Relaxed point defects in Zr2InN (P63/mmc)

Each is one defect in a periodic cell, named by the atoms that it adds and removes. Nearby atoms may have rearranged, and its site needn't be the most stable one. Unless it was free, the lattice is the bulk crystal's, which may come from another functional.

One interstitial Be atom (BeIn18N18Zr36), relaxed in r2SCAN with the lattice free:
73
Lattice="4.9541 8.5808 0 4.9541 -8.5808 0 0 0 -14.85" pbc="T T T"
Zr 4.956 -4.74 -13.672
Zr 3.329 -1.922 -13.672
Zr 6.582 -1.922 -13.672
Zr 4.956 0.95 -13.631
Zr 3.302 3.814 -13.631
Zr 6.609 3.814 -13.631
Zr 1.619 0.933 -13.535
Zr 8.292 0.933 -13.535
Zr 4.956 6.712 -13.535
In 4.956 -6.292 -11.163
In 3.29 -3.823 -11.163
In 6.621 -3.823 -11.163
In 1.985 -1.146 -11.163
In 7.926 -1.146 -11.163
In 4.956 -0.938 -11.163
Be 0.002 -0.001 -11.163
In 3.353 1.934 -11.163
In 6.558 1.934 -11.163
In 4.956 4.71 -11.163
Zr 1.619 0.933 -8.791
Zr 8.292 0.933 -8.791
Zr 4.956 6.712 -8.791
Zr 4.956 -4.74 -8.654
Zr 3.329 -1.922 -8.654
Zr 6.582 -1.922 -8.654
Zr 4.956 0.95 -8.696
Zr 3.302 3.814 -8.696
Zr 6.609 3.814 -8.696
N 0.002 -0.001 -7.453
N 3.291 0.005 -7.464
N 6.62 0.005 -7.464
N 1.652 2.845 -7.464
N 8.259 2.845 -7.464
N 4.956 2.859 -7.462
N 3.316 5.727 -7.464
N 6.595 5.727 -7.464
N 4.956 -2.861 -7.397
Zr 4.956 -6.683 -6.23
Zr 3.295 -3.82 -6.19
Zr 6.616 -3.82 -6.19
Zr 1.646 -0.951 -6.23
Zr 8.265 -0.951 -6.23
Zr 4.956 -0.944 -6.19
Zr 3.298 1.902 -6.222
Zr 6.613 1.902 -6.222
Zr 4.956 4.773 -6.222
In 4.956 -4.77 -3.738
In 3.303 -1.907 -3.738
In 6.608 -1.907 -3.738
In 1.645 0.948 -3.738
In 8.266 0.948 -3.738
In 4.956 0.969 -3.738
In 3.319 3.804 -3.738
In 6.593 3.804 -3.738
In 4.956 6.682 -3.738
Zr 3.295 -3.82 -1.287
Zr 6.616 -3.82 -1.287
Zr 4.956 -0.944 -1.287
Zr 3.298 1.902 -1.254
Zr 6.613 1.902 -1.254
Zr 4.956 4.773 -1.254
Zr 4.956 -6.683 -1.247
Zr 1.646 -0.951 -1.247
Zr 8.265 -0.951 -1.247
N 4.956 -2.861 -0.079
N 0.002 -0.001 -0.024
N 3.291 0.005 -0.012
N 6.62 0.005 -0.012
N 1.652 2.845 -0.012
N 8.259 2.845 -0.012
N 4.956 2.859 -0.014
N 3.316 5.727 -0.012
N 6.595 5.727 -0.012
